Relaxed point defects in TiTa3Si2 (Cmmm)

Each is one defect in a periodic cell, named by the atoms that it adds and removes. Nearby atoms may have rearranged, and its site needn't be the most stable one. Unless it was free, the lattice is the bulk crystal's, which may come from another functional.

One Ti vacancy (Si16Ta24Ti7), relaxed in PBEsol:
47
Lattice="5.0136 8.6414 0 5.0136 -8.6414 0 -5.0136 0 -8.6714" pbc="T T T"
Ta 0 -4.303 -7.272
Ta -2.467 -0.016 -7.278
Ta 2.467 -0.016 -7.278
Ta 0 4.317 -7.277
Si 1.23 -6.526 -6.62
Si 3.763 -2.155 -6.551
Si 3.783 2.115 -6.62
Si 1.251 6.487 -6.551
Si -1.252 -2.171 -6.528
Si 1.252 -2.171 -6.528
Si -1.251 2.164 -6.522
Si 1.251 2.164 -6.522
Ta 2.495 -4.34 -5.713
Ta 0 -0.001 -5.719
Ta 5.014 -0.015 -5.672
Ta 2.519 4.301 -5.713
Ta 5.014 -2.927 -4.351
Ta 5.014 2.906 -4.392
Ta 2.507 -7.205 -4.336
Ta 0 -2.927 -4.32
Ta 2.507 -1.404 -4.336
Ta 2.507 1.437 -4.336
Ta 0 2.906 -4.28
Ta 2.507 7.237 -4.336
Ta 2.519 -4.34 -2.958
Ta 0 -0.015 -2.999
Ta 5.014 -0.001 -2.953
Ta 2.495 4.301 -2.958
Si 3.783 -6.526 -2.052
Si 1.251 -2.155 -2.12
Si 3.762 -2.171 -2.143
Si 6.266 -2.171 -2.143
Si 1.23 2.115 -2.052
Si 3.763 2.164 -2.149
Si 6.264 2.164 -2.149
Si 3.763 6.487 -2.12
Ta 5.014 -4.303 -1.4
Ta 2.546 -0.016 -1.394
Ta 7.481 -0.016 -1.394
Ta 5.014 4.317 -1.395
Ti 2.503 -2.936 0
Ti 7.524 -2.936 0
Ti 5.014 -1.385 0
Ti 5.014 1.406 0
Ti 2.535 2.944 0
Ti 7.492 2.944 0
Ti 5.014 7.424 0

One Ta vacancy (Si16Ta23Ti8), relaxed in PBEsol:
47
Lattice="5.0136 8.6414 0 5.0136 -8.6414 0 -5.0136 0 -8.6714" pbc="T T T"
Ti -2.525 -2.947 -8.654
Ti 2.525 -2.947 -8.654
Ti -2.525 2.947 -8.654
Ti 2.525 2.947 -8.654
Ta 0 -4.379 -7.273
Ta -2.506 0 -7.276
Ta 2.506 0 -7.276
Ta 0 4.379 -7.273
Si 1.23 -6.556 -6.48
Si -1.252 -2.173 -6.545
Si 1.252 -2.173 -6.545
Si 3.784 -2.085 -6.48
Si 3.784 2.085 -6.48
Si -1.252 2.173 -6.545
Si 1.252 2.173 -6.545
Si 1.23 6.556 -6.48
Ta 2.507 -4.321 -5.748
Ta 0 0 -5.748
Ta 2.507 4.321 -5.748
Ta 2.521 -7.241 -4.326
Ta 5.014 -2.965 -4.313
Ta 0 -2.907 -4.337
Ta 2.493 -1.401 -4.326
Ta 2.493 1.401 -4.326
Ta 0 2.907 -4.337
Ta 5.014 2.965 -4.313
Ta 2.521 7.241 -4.326
Ta 5.014 0 -3.125
Ta 2.507 -4.321 -2.964
Ta 0 0 -2.964
Ta 2.507 4.321 -2.964
Si 3.757 -6.485 -2.126
Si 1.256 -2.157 -2.126
Si 3.765 -2.152 -2.145
Si 6.262 -2.152 -2.145
Si 1.256 2.157 -2.126
Si 3.765 2.152 -2.145
Si 6.262 2.152 -2.145
Si 3.757 6.485 -2.126
Ta 5.014 -4.315 -1.376
Ta 2.544 0 -1.386
Ta 7.483 0 -1.386
Ta 5.014 4.315 -1.376
Ti 5.014 -7.264 -0.009
Ti 5.014 -1.374 -0.005
Ti 5.014 1.374 -0.005
Ti 5.014 7.264 -0.009

One Si vacancy (Si15Ta24Ti8), relaxed in PBEsol:
47
Lattice="5.0136 8.6414 0 5.0136 -8.6414 0 -5.0136 0 -8.6714" pbc="T T T"
Ti 0.014 -7.251 -8.666
Ti -2.509 -2.954 -8.669
Ti 2.51 -2.956 -8.666
Ti 0.003 -1.367 -8.669
Ti -2.521 2.93 -8.666
Ti -0.003 7.277 -8.666
Ta 0.019 -4.344 -7.268
Ta -2.526 0.023 -7.268
Ta 2.506 -0.006 -7.285
Ta 0.001 4.327 -7.285
Si -1.288 2.157 -6.569
Si 1.253 2.16 -6.566
Si 3.795 2.164 -6.569
Si -1.253 -2.16 -6.543
Si 1.255 -2.17 -6.531
Si 3.76 -2.16 -6.508
Si 1.252 6.491 -6.531
Ta 2.455 -4.395 -5.742
Ta 0.005 0.008 -5.726
Ta 5.066 0.074 -5.742
Ta 2.501 4.312 -5.726
Ta 2.466 -7.222 -4.436
Ta 2.501 1.411 -4.366
Ta 0.006 2.91 -4.366
Ta 5.054 2.901 -4.436
Ta -0.004 -2.924 -4.329
Ta 5.016 -2.924 -4.321
Ta 2.505 -1.396 -4.321
Ta 2.511 7.245 -4.329
Ta 2.514 -4.301 -2.984
Ta 0.004 -0.01 -2.968
Ta 5.006 -0.019 -2.984
Ta 2.503 4.331 -2.968
Si 3.751 -6.491 -2.176
Si 3.77 2.17 -2.176
Si 6.267 2.16 -2.187
Si 1.254 -2.158 -2.126
Si 3.76 -2.16 -2.121
Si 6.267 -2.163 -2.126
Si 1.253 2.16 -2.144
Si 3.76 6.481 -2.127
Ta 5.012 -4.335 -1.382
Ta 2.508 0.014 -1.382
Ta 7.512 0.004 -1.394
Ta 5.022 4.317 -1.394
Ti 5.025 1.386 -0.031
Ti 7.509 2.935 -0.031
